Relaxed structures: P63/mmc Ti(0001) on P-43m Cu3NbS4(110)

11 cells of Ti(0001) on 2 of Cu3NbS4(110), with [5-4-10] along [1-10]; the film is strained by +4.6% and −1.9% in the plane and −1.3% along its normal. The learned potential PET-MAD placed the film on the substrate, for up to three pairs of terminations. DFT then relaxed up to 6 Å on each side of the interface, with the rest of the substrate held and the rest of the film rigid, and the same atoms of each slab alone.

The interface (Cu30Nb10S40Ti55), relaxed in r2SCAN+rVV10:
135
Lattice="0 7.7043 0 -10.8955 0 0 0 0 43.2" pbc="T T F"
S -6.721 4.192 7.356
S -1.273 4.192 7.356
Cu -7.93 5.982 7.796
Cu -2.482 5.982 7.796
S -9.537 2.036 9.246
S -4.089 2.036 9.246
Nb -8.159 3.847 9.178
Nb -2.711 3.847 9.178
Cu -10.883 3.936 9.281
Cu -5.435 3.936 9.281
S -9.496 5.806 9.353
S -4.048 5.806 9.353
Cu -8.23 1.929 11.149
Cu -2.782 1.929 11.149
S -6.861 3.815 11.098
S -1.413 3.815 11.098
S -6.837 0.001 11.216
S -1.389 0.001 11.216
Cu -8.129 5.737 11.205
Cu -2.681 5.737 11.205
Nb -8.172 0 13.098
Cu -5.448 0 13.098
Nb -2.724 0 13.098
Cu 0 0 13.098
S -9.506 1.887 13.098
S -4.059 1.887 13.098
S -9.506 5.817 13.098
S -4.059 5.817 13.098
S -6.837 0 14.986
S -1.389 0 14.986
Cu -8.172 1.926 15.024
Cu -2.724 1.926 15.024
Cu -8.172 5.778 15.024
Cu -2.724 5.778 15.024
S -6.837 3.852 15.063
S -1.389 3.852 15.063
S -9.506 1.965 16.95
S -4.059 1.965 16.95
Nb -8.172 3.852 16.95
Cu -5.448 3.852 16.95
Nb -2.724 3.852 16.95
Cu 0 3.852 16.95
S -9.506 5.74 16.95
S -4.059 5.74 16.95
S -6.837 3.852 18.838
S -1.389 3.852 18.838
S -6.837 0 18.915
S -1.389 0 18.915
Cu -8.172 1.926 18.876
Cu -2.724 1.926 18.876
Cu -8.172 5.778 18.876
Cu -2.724 5.778 18.876
Nb -8.172 0 20.802
Cu -5.448 0 20.802
Nb -2.724 0 20.802
Cu 0 0 20.802
S -9.506 1.887 20.802
S -4.059 1.887 20.802
S -9.506 5.817 20.802
S -4.059 5.817 20.802
S -6.851 4.163 22.213
Cu -2.353 5.335 22.339
Cu -7.992 2.2 22.549
S -1.309 7.425 22.626
S -6.794 0.204 22.671
Cu -2.786 1.705 22.829
S -1.303 3.386 22.813
Cu -8.261 5.916 22.785
Cu -4.787 4.823 22.919
Nb -7.361 4.204 24.567
Cu -0.346 2.346 24.676
Nb -2.929 3.7 24.723
Cu -0.286 7.528 24.697
Cu -6.571 7.151 24.793
S -8.848 2.365 24.893
S -3.298 1.132 25.036
S -4.452 5.83 25.005
S -9.081 5.948 25.06
S -5.455 2.938 25.179
S -1.401 5.469 25.362
Ti -6.99 1.824 26.628
Ti -4.809 7.626 26.66
Ti -1.758 0.751 26.758
Ti -9.946 1.276 26.758
Ti -8.971 4.041 26.804
Ti -5.785 4.774 26.784
Ti -1.039 3.514 26.92
Ti -10.759 6.176 26.958
Ti -7.778 6.727 26.97
Ti -3.955 2.594 27.055
Ti -2.996 5.524 27.095
Ti -8.243 0.949 29
Ti -7.152 3.701 29.011
Ti -3.194 7.428 29.02
Ti -0.231 0.241 29.093
Ti -5.374 1.524 29.062
Ti -2.16 2.339 29.148
Ti -10.18 3.002 29.052
Ti -9.129 5.761 29.145
Ti -6.003 6.503 29.059
Ti -4.263 4.367 29.204
Ti -1.224 5.149 29.208
Ti -1.946 0.559 31.371
Ti -9.87 1.259 31.371
Ti -6.898 1.96 31.371
Ti -3.927 2.66 31.371
Ti -0.955 3.361 31.371
Ti -8.879 4.061 31.371
Ti -5.908 4.761 31.371
Ti -2.936 5.462 31.371
Ti -10.86 6.162 31.371
Ti -7.889 6.862 31.371
Ti -4.917 7.563 31.371
Ti -0.213 0.223 33.697
Ti -8.137 0.923 33.697
Ti -5.166 1.624 33.697
Ti -2.194 2.324 33.697
Ti -10.118 3.025 33.697
Ti -7.147 3.725 33.697
Ti -4.175 4.425 33.697
Ti -1.204 5.126 33.697
Ti -9.128 5.826 33.697
Ti -6.156 6.527 33.697
Ti -3.185 7.227 33.697
Ti -1.904 0.602 35.846
Ti -9.828 1.302 35.846
Ti -6.856 2.003 35.846
Ti -3.885 2.703 35.846
Ti -0.913 3.403 35.846
Ti -8.837 4.104 35.846
Ti -5.866 4.804 35.846
Ti -2.894 5.505 35.846
Ti -10.818 6.205 35.846
Ti -7.847 6.905 35.846
Ti -4.875 7.606 35.846

The strained slab of P63/mmc Ti(0001) alone (Ti55), relaxed in r2SCAN+rVV10:
55
Lattice="0 7.7043 0 -10.8955 0 0 0 0 22.4" pbc="T T F"
Ti -1.939 0.58 6.756
Ti -9.859 1.28 6.755
Ti -6.888 1.98 6.754
Ti -3.917 2.681 6.753
Ti -0.945 3.382 6.752
Ti -8.87 4.08 6.757
Ti -5.898 4.782 6.751
Ti -2.927 5.482 6.757
Ti -10.85 6.182 6.751
Ti -7.881 6.883 6.755
Ti -4.906 7.583 6.752
Ti -0.237 0.222 8.883
Ti -8.159 0.926 8.885
Ti -5.187 1.623 8.883
Ti -2.216 2.328 8.884
Ti -10.144 3.024 8.885
Ti -7.167 3.727 8.884
Ti -4.201 4.426 8.884
Ti -1.225 5.126 8.884
Ti -9.152 5.828 8.885
Ti -6.178 6.527 8.883
Ti -3.209 7.228 8.886
Ti -1.941 0.554 11.2
Ti -9.865 1.254 11.2
Ti -6.893 1.955 11.2
Ti -3.922 2.655 11.2
Ti -0.95 3.355 11.2
Ti -8.874 4.056 11.2
Ti -5.903 4.756 11.2
Ti -2.931 5.457 11.2
Ti -10.855 6.157 11.2
Ti -7.884 6.857 11.2
Ti -4.912 7.558 11.2
Ti -0.208 0.218 13.527
Ti -8.132 0.918 13.527
Ti -5.161 1.619 13.527
Ti -2.189 2.319 13.527
Ti -10.113 3.019 13.527
Ti -7.142 3.72 13.527
Ti -4.17 4.42 13.527
Ti -1.199 5.121 13.527
Ti -9.123 5.821 13.527
Ti -6.151 6.521 13.527
Ti -3.18 7.222 13.527
Ti -1.899 0.597 15.675
Ti -9.823 1.297 15.675
Ti -6.851 1.997 15.675
Ti -3.88 2.698 15.675
Ti -0.908 3.398 15.675
Ti -8.832 4.099 15.675
Ti -5.861 4.799 15.675
Ti -2.889 5.5 15.675
Ti -10.813 6.2 15.675
Ti -7.842 6.9 15.675
Ti -4.87 7.601 15.675
